Relaxed structures from a DFT study of acetic acid adsorbed on aminated monoclinic HfO2(001), with 3.8 bridging NH2 and 3.8 bridging OH per nm²

They can include metastable forms and reference structures, such as a clean host or a free molecule. Learned potentials proposed many of the starting structures, and made any amorphous part.

A slab (C2H28Hf32N8O66), relaxed in r2SCAN+rVV10 with the first 40 atoms held:
136
Lattice="10.179 0 0 0 10.3684 0 0 0 33" pbc="T T F"
H 4.284 1.05 5.001
H 9.373 1.047 5
H 4.287 6.232 5
H 9.374 6.232 5.001
H 3.098 2.048 5.49
H 8.188 2.046 5.488
H 3.101 7.231 5.486
H 8.187 7.23 5.488
N 3.767 1.36 5.815
N 8.857 1.359 5.814
N 3.769 6.543 5.813
N 8.856 6.543 5.814
O 4.429 3.962 6.258
O 9.518 3.962 6.258
O 4.428 9.146 6.258
O 9.518 9.146 6.258
H 0.518 0.019 6.366
H 5.608 0.019 6.365
H 0.519 5.203 6.365
H 5.607 5.203 6.369
O 1.145 0.739 6.639
O 6.234 0.739 6.64
O 1.146 5.925 6.638
O 6.234 5.923 6.642
Hf 2.993 4.974 7.156
Hf 8.082 4.974 7.157
Hf 2.992 10.159 7.157
Hf 8.082 10.158 7.157
Hf 5.071 2.413 7.383
Hf 10.161 2.412 7.382
Hf 5.071 7.597 7.383
Hf 10.16 7.596 7.383
O 1.775 3.385 7.637
O 6.864 3.384 7.637
O 1.775 8.568 7.637
O 6.864 8.569 7.637
O 3.574 1.24 8.471
O 8.664 1.239 8.471
O 3.574 6.424 8.47
O 8.663 6.423 8.471
O 4.039 3.896 8.769
O 9.128 3.896 8.77
O 4.042 9.084 8.775
O 9.125 9.08 8.779
O 0.782 1.69 9.325
O 5.871 1.69 9.335
O 0.783 6.876 9.324
O 5.87 6.878 9.328
Hf 2.465 2.773 9.653
Hf 7.556 2.776 9.656
Hf 2.465 7.962 9.652
Hf 7.548 7.967 9.664
Hf 4.71 0.217 10.121
Hf 9.786 0.223 10.108
Hf 4.699 5.403 10.101
Hf 9.781 5.412 10.106
O 1.317 4.301 10.356
O 6.41 4.299 10.36
O 1.323 9.489 10.359
O 6.419 9.489 10.385
O 3.131 6.516 11.038
O 8.211 6.524 11.049
O 3.129 1.332 11.06
O 8.213 1.332 11.058
O 3.618 3.837 11.319
O 8.71 3.84 11.319
O 3.628 9.021 11.327
O 8.72 9.034 11.351
O 0.35 0.875 11.995
O 5.425 0.855 12.042
O 5.431 6.045 12.003
O 0.335 6.061 12
Hf 2.054 4.964 12.242
Hf 7.149 4.947 12.26
Hf 2.049 10.126 12.261
Hf 7.17 10.141 12.313
Hf 4.267 2.393 12.717
Hf 9.362 2.383 12.715
Hf 4.311 7.581 12.706
Hf 9.373 7.596 12.733
O 0.878 3.491 13.025
O 5.954 3.471 13.023
O 0.922 8.616 13.001
O 6.012 8.633 13.022
O 7.797 1.296 13.644
O 2.729 6.455 13.596
O 7.797 6.462 13.611
O 2.673 1.262 13.652
O 3.168 3.943 13.879
O 8.26 3.941 13.878
O 3.211 9.111 13.884
O 8.305 9.151 13.965
O 4.896 1.835 14.744
O 10.065 1.814 14.676
O 4.975 6.993 14.74
O 10.075 6.95 14.724
Hf 1.641 2.8 14.925
Hf 6.726 2.756 14.964
Hf 1.691 7.897 14.952
Hf 6.794 7.938 14.983
Hf 3.791 0.154 15.197
Hf 3.764 5.39 15.21
Hf 8.833 5.374 15.216
Hf 8.835 0.282 15.404
O 0.506 9.516 15.602
O 5.603 9.633 15.623
O 0.53 4.447 15.687
O 5.608 4.455 15.71
H 6.229 0.03 15.9
H 1.153 5.165 15.984
H 6.241 5.17 15.992
H 1.074 10.197 16.001
O 7.19 1.183 16.107
O 2.334 6.389 16.135
O 7.415 6.383 16.137
O 2.307 1.206 16.178
N 2.972 3.787 16.519
N 8.081 3.761 16.521
N 2.987 9.011 16.556
N 7.998 8.98 16.602
H 3.675 3.122 16.82
H 8.744 3.06 16.839
H 3.655 8.312 16.863
H 8.659 8.292 16.946
H 1.996 1.108 17.157
O 9.706 1.041 17.256
H 7.56 4.048 17.342
H 2.48 4.089 17.352
H 2.46 9.277 17.382
H 7.453 9.285 17.401
C 0.119 0.714 18.337
O 1.363 0.738 18.468
H 9.216 9.579 19.355
C 9.444 0.271 19.493
H 8.498 0.811 19.496
H 9.971 0.388 20.437

A slab (C2H28Hf32N8O66), relaxed in r2SCAN+rVV10 with the first 40 atoms held:
136
Lattice="10.179 0 0 0 10.3684 0 0 0 33" pbc="T T F"
H 4.284 1.05 5.001
H 9.373 1.047 5
H 4.287 6.232 5
H 9.374 6.232 5.001
H 3.098 2.048 5.49
H 8.188 2.046 5.488
H 3.101 7.231 5.486
H 8.187 7.23 5.488
N 3.767 1.36 5.815
N 8.857 1.359 5.814
N 3.769 6.543 5.813
N 8.856 6.543 5.814
O 4.429 3.962 6.258
O 9.518 3.962 6.258
O 4.428 9.146 6.258
O 9.518 9.146 6.258
H 0.518 0.019 6.366
H 5.608 0.019 6.365
H 0.519 5.203 6.365
H 5.607 5.203 6.369
O 1.145 0.739 6.639
O 6.234 0.739 6.64
O 1.146 5.925 6.638
O 6.234 5.923 6.642
Hf 2.993 4.974 7.156
Hf 8.082 4.974 7.157
Hf 2.992 10.159 7.157
Hf 8.082 10.158 7.157
Hf 5.071 2.413 7.383
Hf 10.161 2.412 7.382
Hf 5.071 7.597 7.383
Hf 10.16 7.596 7.383
O 1.775 3.385 7.637
O 6.864 3.384 7.637
O 1.775 8.568 7.637
O 6.864 8.569 7.637
O 3.574 1.24 8.471
O 8.664 1.239 8.471
O 3.574 6.424 8.47
O 8.663 6.423 8.471
O 4.039 3.897 8.77
O 9.129 3.895 8.769
O 4.035 9.081 8.779
O 9.132 9.083 8.775
O 0.782 1.69 9.334
O 5.871 1.69 9.326
O 0.781 6.877 9.327
O 5.872 6.877 9.325
Hf 2.466 2.776 9.656
Hf 7.554 2.773 9.653
Hf 2.458 7.966 9.664
Hf 7.554 7.962 9.653
Hf 4.697 0.224 10.108
Hf 9.8 0.217 10.121
Hf 4.692 5.412 10.106
Hf 9.789 5.403 10.102
O 1.32 4.299 10.361
O 6.407 4.302 10.355
O 1.329 9.489 10.385
O 6.413 9.49 10.359
O 3.122 6.524 11.049
O 8.221 6.517 11.038
O 3.124 1.332 11.058
O 8.219 1.332 11.06
O 3.621 3.84 11.319
O 8.708 3.837 11.319
O 8.717 9.021 11.327
O 3.631 9.035 11.351
O 0.336 0.856 12.042
O 5.44 0.875 11.996
O 0.342 6.045 12.003
O 5.425 6.061 12
Hf 7.144 4.964 12.242
Hf 2.061 4.947 12.261
Hf 2.081 10.141 12.313
Hf 7.139 10.127 12.261
Hf 4.273 2.383 12.715
Hf 9.357 2.393 12.717
Hf 4.284 7.596 12.733
Hf 9.401 7.582 12.707
O 0.865 3.472 13.023
O 5.968 3.491 13.025
O 0.923 8.634 13.023
O 6.012 8.617 13.002
O 2.708 1.296 13.644
O 2.708 6.462 13.611
O 7.819 6.456 13.596
O 7.763 1.262 13.652
O 3.171 3.941 13.878
O 8.258 3.944 13.879
O 8.301 9.111 13.885
O 3.216 9.152 13.966
O 4.976 1.815 14.676
O 9.986 1.835 14.744
O 4.986 6.951 14.724
O 10.065 6.993 14.741
Hf 6.731 2.8 14.925
Hf 1.637 2.756 14.964
Hf 1.705 7.939 14.983
Hf 6.78 7.898 14.953
Hf 8.881 0.154 15.197
Hf 3.744 5.374 15.216
Hf 8.854 5.391 15.21
Hf 3.747 0.282 15.404
O 5.596 9.516 15.603
O 0.514 9.634 15.624
O 5.62 4.448 15.687
O 0.519 4.455 15.71
H 1.14 0.031 15.901
H 1.152 5.17 15.993
H 6.243 5.166 15.985
H 6.164 10.197 16.003
O 2.102 1.183 16.107
O 2.326 6.384 16.137
O 7.424 6.389 16.136
O 7.397 1.207 16.177
N 2.992 3.762 16.521
N 8.062 3.788 16.519
N 2.909 8.981 16.603
N 8.077 9.011 16.556
H 3.656 3.06 16.838
H 8.765 3.122 16.82
H 3.57 8.294 16.949
H 8.744 8.313 16.864
H 7.087 1.11 17.157
O 4.617 1.043 17.257
H 2.472 4.048 17.343
H 7.57 4.09 17.352
H 2.364 9.287 17.401
H 7.549 9.278 17.383
C 5.212 0.733 18.341
O 6.457 0.75 18.468
H 4.096 9.638 19.379
C 4.358 0.323 19.51
H 3.429 0.891 19.519
H 4.898 0.43 20.447

A slab (C2H28Hf32N8O66), relaxed in r2SCAN+rVV10 with the first 40 atoms held:
136
Lattice="10.179 0 0 0 10.3684 0 0 0 33" pbc="T T F"
H 4.284 1.05 5.001
H 9.373 1.047 5
H 4.287 6.232 5
H 9.374 6.232 5.001
H 3.098 2.048 5.49
H 8.188 2.046 5.488
H 3.101 7.231 5.486
H 8.187 7.23 5.488
N 3.767 1.36 5.815
N 8.857 1.359 5.814
N 3.769 6.543 5.813
N 8.856 6.543 5.814
O 4.429 3.962 6.258
O 9.518 3.962 6.258
O 4.428 9.146 6.258
O 9.518 9.146 6.258
H 0.518 0.019 6.366
H 5.608 0.019 6.365
H 0.519 5.203 6.365
H 5.607 5.203 6.369
O 1.145 0.739 6.639
O 6.234 0.739 6.64
O 1.146 5.925 6.638
O 6.234 5.923 6.642
Hf 2.993 4.974 7.156
Hf 8.082 4.974 7.157
Hf 2.992 10.159 7.157
Hf 8.082 10.158 7.157
Hf 5.071 2.413 7.383
Hf 10.161 2.412 7.382
Hf 5.071 7.597 7.383
Hf 10.16 7.596 7.383
O 1.775 3.385 7.637
O 6.864 3.384 7.637
O 1.775 8.568 7.637
O 6.864 8.569 7.637
O 3.574 1.24 8.471
O 8.664 1.239 8.471
O 3.574 6.424 8.47
O 8.663 6.423 8.471
O 4.037 3.897 8.774
O 9.129 3.896 8.773
O 4.038 9.083 8.774
O 9.131 9.082 8.772
O 0.783 1.69 9.329
O 5.868 1.696 9.332
O 0.782 6.873 9.328
O 5.869 6.878 9.332
Hf 2.465 2.775 9.657
Hf 7.555 2.773 9.655
Hf 2.463 7.963 9.658
Hf 7.553 7.962 9.654
Hf 4.697 0.223 10.11
Hf 9.793 0.22 10.112
Hf 4.697 5.407 10.11
Hf 9.787 5.405 10.107
O 1.32 4.297 10.37
O 6.409 4.299 10.365
O 1.325 9.486 10.372
O 6.418 9.5 10.352
O 8.22 1.331 11.049
O 8.218 6.517 11.043
O 3.126 1.332 11.052
O 3.124 6.518 11.053
O 3.622 3.835 11.332
O 8.711 3.837 11.329
O 3.629 9.025 11.326
O 8.718 9.022 11.321
O 0.342 0.864 12.025
O 5.423 0.861 12.025
O 0.341 6.049 12.008
O 5.418 6.036 12.012
Hf 2.056 4.949 12.268
Hf 7.141 4.945 12.264
Hf 2.073 10.141 12.279
Hf 7.143 10.128 12.262
Hf 4.285 2.404 12.726
Hf 9.37 2.396 12.719
Hf 4.288 7.588 12.718
Hf 9.38 7.584 12.703
O 0.883 3.473 13.036
O 5.982 3.462 13.039
O 0.909 8.634 13.017
O 6.014 8.599 12.971
O 2.719 1.292 13.628
O 7.785 1.272 13.612
O 2.696 6.465 13.629
O 7.816 6.451 13.601
O 8.273 3.934 13.9
O 3.185 3.953 13.9
O 8.288 9.116 13.886
O 3.199 9.151 13.899
O 10.027 1.827 14.75
O 4.982 6.974 14.714
O 10.072 6.981 14.738
O 4.946 1.847 14.781
Hf 1.665 2.761 14.98
Hf 6.768 2.758 14.992
Hf 1.676 7.936 14.955
Hf 6.78 7.916 14.95
Hf 8.829 0.209 15.217
Hf 3.758 5.403 15.229
Hf 8.853 5.385 15.219
Hf 3.759 0.247 15.286
O 5.661 9.633 15.521
O 0.537 4.458 15.721
O 5.617 4.458 15.7
O 0.5 9.618 15.652
H 1.129 10.335 15.947
H 6.253 10.345 15.881
H 1.155 5.169 16.029
H 6.244 5.176 15.984
O 2.224 1.224 16.129
O 7.392 1.218 16.145
O 7.425 6.396 16.128
O 2.349 6.436 16.19
O 2.929 8.971 16.353
N 8.064 8.994 16.544
N 3.002 3.813 16.555
N 8.078 3.814 16.557
H 3.69 3.126 16.841
H 8.737 3.116 16.881
H 8.723 8.296 16.868
H 2.487 4.078 17.386
H 7.564 4.133 17.37
H 7.536 9.288 17.358
H 3.466 7.272 17.723
C 3.223 9.144 17.695
N 4.145 10.31 17.713
H 5.072 9.995 17.974
O 3.924 8.018 18.155
H 1.493 10.322 18.211
H 3.829 0.651 18.363
H 1.291 8.568 18.404
C 1.982 9.402 18.531
H 2.261 9.47 19.583

A slab (C2H28Hf32N8O66), relaxed in r2SCAN+rVV10 with the first 40 atoms held:
136
Lattice="10.179 0 0 0 10.3684 0 0 0 33" pbc="T T F"
H 4.284 1.05 5.001
H 9.373 1.047 5
H 4.287 6.232 5
H 9.374 6.232 5.001
H 3.098 2.048 5.49
H 8.188 2.046 5.488
H 3.101 7.231 5.486
H 8.187 7.23 5.488
N 3.767 1.36 5.815
N 8.857 1.359 5.814
N 3.769 6.543 5.813
N 8.856 6.543 5.814
O 4.429 3.962 6.258
O 9.518 3.962 6.258
O 4.428 9.146 6.258
O 9.518 9.146 6.258
H 0.518 0.019 6.366
H 5.608 0.019 6.365
H 0.519 5.203 6.365
H 5.607 5.203 6.369
O 1.145 0.739 6.639
O 6.234 0.739 6.64
O 1.146 5.925 6.638
O 6.234 5.923 6.642
Hf 2.993 4.974 7.156
Hf 8.082 4.974 7.157
Hf 2.992 10.159 7.157
Hf 8.082 10.158 7.157
Hf 5.071 2.413 7.383
Hf 10.161 2.412 7.382
Hf 5.071 7.597 7.383
Hf 10.16 7.596 7.383
O 1.775 3.385 7.637
O 6.864 3.384 7.637
O 1.775 8.568 7.637
O 6.864 8.569 7.637
O 3.574 1.24 8.471
O 8.664 1.239 8.471
O 3.574 6.424 8.47
O 8.663 6.423 8.471
O 4.038 3.897 8.772
O 9.129 3.895 8.771
O 4.035 9.082 8.782
O 9.132 9.082 8.773
O 0.784 1.69 9.33
O 5.868 1.693 9.33
O 0.781 6.876 9.327
O 5.871 6.878 9.327
Hf 2.466 2.776 9.657
Hf 7.555 2.773 9.654
Hf 2.459 7.965 9.663
Hf 7.553 7.963 9.652
Hf 4.696 0.225 10.113
Hf 9.799 0.218 10.115
Hf 4.694 5.41 10.106
Hf 9.787 5.404 10.105
O 1.32 4.298 10.365
O 6.409 4.301 10.359
O 1.331 9.489 10.382
O 6.414 9.495 10.355
O 8.226 1.331 11.048
O 3.125 6.523 11.047
O 8.218 6.518 11.04
O 3.124 1.335 11.059
O 3.622 3.839 11.326
O 8.71 3.837 11.324
O 8.718 9.023 11.322
O 3.629 9.036 11.357
O 0.345 0.86 12.03
O 5.431 0.869 12.014
O 0.339 6.047 12.005
O 5.42 6.048 12.005
Hf 2.058 4.948 12.265
Hf 7.138 4.947 12.255
Hf 2.076 10.143 12.305
Hf 7.143 10.127 12.262
Hf 4.279 2.398 12.72
Hf 9.37 2.394 12.714
Hf 4.291 7.59 12.728
Hf 9.378 7.582 12.7
O 0.883 3.468 13.031
O 5.976 3.469 13.029
O 0.915 8.629 13.015
O 6.013 8.609 12.985
O 2.719 1.291 13.645
O 7.785 1.271 13.61
O 7.813 6.45 13.595
O 2.701 6.467 13.608
O 8.27 3.933 13.888
O 3.182 3.95 13.895
O 8.291 9.118 13.89
O 3.194 9.145 13.979
O 4.952 1.829 14.734
O 4.988 6.961 14.714
O 10.063 6.986 14.723
O 10.016 1.828 14.75
Hf 1.656 2.752 14.979
Hf 6.77 2.76 14.966
Hf 1.665 7.944 14.953
Hf 6.785 7.907 14.955
Hf 8.827 0.206 15.223
Hf 3.747 5.407 15.22
Hf 8.852 5.381 15.211
Hf 3.78 0.277 15.353
O 5.647 9.591 15.554
O 5.606 4.434 15.702
O 0.528 4.454 15.709
O 0.508 9.623 15.653
H 6.257 10.294 15.89
H 6.231 5.149 15.994
H 1.156 5.175 15.985
H 1.135 10.348 15.957
O 2.192 1.201 16.14
O 7.372 1.216 16.139
O 2.307 6.42 16.125
O 7.429 6.387 16.128
N 2.987 3.808 16.537
N 8.077 3.803 16.541
O 2.926 8.953 16.543
N 8.069 8.992 16.551
H 3.71 3.153 16.809
H 8.742 3.11 16.861
H 8.733 8.296 16.87
H 5.602 1.219 17.442
H 2.489 4.07 17.38
H 7.572 4.125 17.358
H 7.517 9.252 17.361
N 4.657 0.84 17.476
C 2.927 8.669 17.839
H 4.061 1.459 18.014
H 1.214 7.409 17.979
H 4.692 10.315 17.982
H 0.884 9.122 18.24
C 1.596 8.319 18.442
O 3.942 8.732 18.513
H 1.705 8.168 19.513

A slab (C2H28Hf32N8O66), relaxed in r2SCAN+rVV10 with the first 40 atoms held:
136
Lattice="10.179 0 0 0 10.3684 0 0 0 33" pbc="T T F"
H 4.284 1.05 5.001
H 9.373 1.047 5
H 4.287 6.232 5
H 9.374 6.232 5.001
H 3.098 2.048 5.49
H 8.188 2.046 5.488
H 3.101 7.231 5.486
H 8.187 7.23 5.488
N 3.767 1.36 5.815
N 8.857 1.359 5.814
N 3.769 6.543 5.813
N 8.856 6.543 5.814
O 4.429 3.962 6.258
O 9.518 3.962 6.258
O 4.428 9.146 6.258
O 9.518 9.146 6.258
H 0.518 0.019 6.366
H 5.608 0.019 6.365
H 0.519 5.203 6.365
H 5.607 5.203 6.369
O 1.145 0.739 6.639
O 6.234 0.739 6.64
O 1.146 5.925 6.638
O 6.234 5.923 6.642
Hf 2.993 4.974 7.156
Hf 8.082 4.974 7.157
Hf 2.992 10.159 7.157
Hf 8.082 10.158 7.157
Hf 5.071 2.413 7.383
Hf 10.161 2.412 7.382
Hf 5.071 7.597 7.383
Hf 10.16 7.596 7.383
O 1.775 3.385 7.637
O 6.864 3.384 7.637
O 1.775 8.568 7.637
O 6.864 8.569 7.637
O 3.574 1.24 8.471
O 8.664 1.239 8.471
O 3.574 6.424 8.47
O 8.663 6.423 8.471
O 4.043 3.899 8.774
O 9.125 3.895 8.779
O 4.039 9.08 8.77
O 9.128 9.08 8.77
O 0.783 1.692 9.323
O 5.87 1.694 9.328
O 0.781 6.874 9.325
O 5.871 6.875 9.336
Hf 2.465 2.777 9.652
Hf 7.548 2.782 9.664
Hf 2.465 7.957 9.652
Hf 7.556 7.96 9.656
Hf 4.699 0.219 10.101
Hf 9.782 0.228 10.106
Hf 4.71 5.401 10.121
Hf 9.786 5.407 10.108
O 1.323 4.305 10.359
O 6.419 4.305 10.384
O 1.317 9.486 10.355
O 6.41 9.483 10.361
O 3.132 1.332 11.038
O 8.211 1.339 11.049
O 3.129 6.516 11.06
O 8.213 6.516 11.058
O 3.628 3.836 11.326
O 3.618 9.021 11.319
O 8.71 9.024 11.319
O 8.72 3.85 11.351
O 0.336 0.876 12
O 5.431 0.86 12.003
O 5.425 6.039 12.042
O 0.35 6.058 11.996
Hf 2.054 10.148 12.242
Hf 2.049 4.942 12.261
Hf 7.17 4.956 12.313
Hf 7.15 10.131 12.26
Hf 4.311 2.397 12.706
Hf 9.373 2.412 12.733
Hf 4.267 7.577 12.716
Hf 9.362 7.567 12.715
O 0.923 3.431 13.001
O 6.012 3.448 13.022
O 0.878 8.675 13.025
O 5.954 8.655 13.023
O 2.729 1.271 13.596
O 7.797 1.277 13.611
O 7.797 6.479 13.644
O 2.673 6.446 13.652
O 3.211 3.926 13.884
O 3.169 9.127 13.879
O 8.26 9.125 13.878
O 8.305 3.967 13.965
O 4.975 1.808 14.74
O 10.075 1.766 14.724
O 4.896 7.019 14.744
O 10.065 6.999 14.677
Hf 1.641 7.984 14.925
Hf 1.691 2.713 14.952
Hf 6.794 2.753 14.983
Hf 6.726 7.94 14.964
Hf 3.764 0.206 15.209
Hf 8.834 0.189 15.216
Hf 3.791 5.338 15.197
Hf 8.835 5.466 15.404
O 0.507 4.333 15.601
O 5.603 4.449 15.622
O 0.531 9.632 15.687
O 5.608 9.638 15.71
H 6.229 5.214 15.9
H 1.076 5.015 15.996
H 1.154 10.349 15.985
H 6.242 10.354 15.993
O 2.334 1.204 16.135
O 7.415 1.198 16.137
O 7.191 6.367 16.107
O 2.307 6.391 16.177
N 8.082 8.945 16.52
N 2.973 8.971 16.519
N 2.986 3.827 16.555
N 7.997 3.795 16.601
H 8.746 8.243 16.837
H 3.676 8.306 16.82
H 3.654 3.128 16.863
H 8.658 3.107 16.945
H 1.996 6.293 17.157
O 9.705 6.22 17.259
H 7.562 9.23 17.342
H 2.459 4.094 17.381
H 7.454 4.101 17.4
H 2.481 9.273 17.352
C 0.122 5.885 18.336
O 1.366 5.921 18.466
H 9.218 4.361 19.32
C 9.452 5.417 19.486
H 8.51 5.961 19.51
H 9.986 5.506 20.429

A slab (H24Hf32N8O64), relaxed in r2SCAN+rVV10 with the first 40 atoms held:
128
Lattice="10.179 0 0 0 10.3684 0 0 0 29" pbc="T T F"
H 4.284 1.05 5.001
H 9.373 1.047 5
H 4.287 6.232 5
H 9.374 6.232 5.001
H 3.098 2.048 5.49
H 8.188 2.046 5.488
H 3.101 7.231 5.486
H 8.187 7.23 5.488
N 3.767 1.36 5.815
N 8.857 1.359 5.814
N 3.769 6.543 5.813
N 8.856 6.543 5.814
O 4.429 3.962 6.258
O 9.518 3.962 6.258
O 4.428 9.146 6.258
O 9.518 9.146 6.258
H 0.518 0.019 6.366
H 5.608 0.019 6.365
H 0.519 5.203 6.365
H 5.607 5.203 6.369
O 1.145 0.739 6.639
O 6.234 0.739 6.64
O 1.146 5.925 6.638
O 6.234 5.923 6.642
Hf 2.993 4.974 7.156
Hf 8.082 4.974 7.157
Hf 2.992 10.159 7.157
Hf 8.082 10.158 7.157
Hf 5.071 2.413 7.383
Hf 10.161 2.412 7.382
Hf 5.071 7.597 7.383
Hf 10.16 7.596 7.383
O 1.775 3.385 7.637
O 6.864 3.384 7.637
O 1.775 8.568 7.637
O 6.864 8.569 7.637
O 3.574 1.24 8.471
O 8.664 1.239 8.471
O 3.574 6.424 8.47
O 8.663 6.423 8.471
O 4.038 3.898 8.774
O 9.128 3.897 8.774
O 4.038 9.082 8.775
O 9.128 9.081 8.775
O 0.783 1.689 9.327
O 5.872 1.69 9.328
O 0.782 6.873 9.327
O 5.871 6.874 9.328
Hf 2.464 2.776 9.657
Hf 7.553 2.776 9.657
Hf 2.463 7.96 9.656
Hf 7.553 7.96 9.657
Hf 4.697 0.223 10.11
Hf 9.787 0.223 10.11
Hf 4.697 5.407 10.11
Hf 9.787 5.407 10.11
O 1.319 4.298 10.37
O 6.409 4.299 10.37
O 1.319 9.483 10.369
O 6.409 9.483 10.37
O 3.127 1.333 11.046
O 8.217 1.333 11.046
O 3.127 6.517 11.046
O 8.217 6.517 11.047
O 3.624 3.839 11.331
O 8.714 3.839 11.332
O 3.624 9.024 11.331
O 8.714 9.024 11.331
O 0.34 0.87 12.014
O 5.429 0.87 12.014
O 0.34 6.054 12.014
O 5.429 6.054 12.014
Hf 2.056 4.949 12.269
Hf 7.146 4.949 12.269
Hf 2.056 10.133 12.269
Hf 7.146 10.133 12.269
Hf 4.287 2.402 12.721
Hf 9.377 2.402 12.722
Hf 4.287 7.586 12.721
Hf 9.377 7.586 12.721
O 0.892 3.468 13.035
O 5.981 3.468 13.035
O 0.892 8.652 13.034
O 5.981 8.652 13.035
O 2.709 1.278 13.611
O 7.798 1.278 13.611
O 2.709 6.462 13.611
O 7.799 6.462 13.611
O 3.187 3.94 13.902
O 8.277 3.939 13.902
O 3.187 9.124 13.901
O 8.277 9.123 13.901
O 4.962 1.818 14.754
O 10.052 1.817 14.754
O 4.962 7.002 14.754
O 10.051 7.001 14.754
Hf 1.679 2.757 14.987
Hf 6.768 2.758 14.987
Hf 1.679 7.942 14.987
Hf 6.768 7.942 14.987
Hf 3.751 0.213 15.226
Hf 8.841 0.212 15.227
Hf 3.751 5.397 15.227
Hf 8.841 5.397 15.227
O 0.525 4.452 15.692
O 5.614 4.453 15.691
O 0.524 9.636 15.691
O 5.615 9.637 15.691
H 1.146 5.171 15.985
H 6.236 5.171 15.986
H 1.146 10.355 15.984
H 6.236 10.355 15.986
O 2.315 1.224 16.138
O 7.404 1.224 16.138
O 2.315 6.408 16.138
O 7.404 6.408 16.138
N 2.983 3.822 16.558
N 8.072 3.822 16.559
N 2.982 9.006 16.558
N 8.072 9.006 16.558
H 3.648 3.129 16.88
H 8.736 3.128 16.881
H 3.646 8.312 16.881
H 8.736 8.312 16.88
H 2.463 4.126 17.373
H 7.551 4.127 17.373
H 2.462 9.311 17.372
H 7.552 9.311 17.372

The free adsorbate (C2H4O2), relaxed in r2SCAN+rVV10:
8
C2H4O2
C -0.656 0.523 0.47
C 0.318 -0.099 -0.48
O 0.545 0.264 -1.604
O 0.941 -1.166 0.08
H -1.455 -0.187 0.687
H -1.07 1.424 0.029
H -0.164 0.752 1.415
H 1.541 -1.511 -0.597
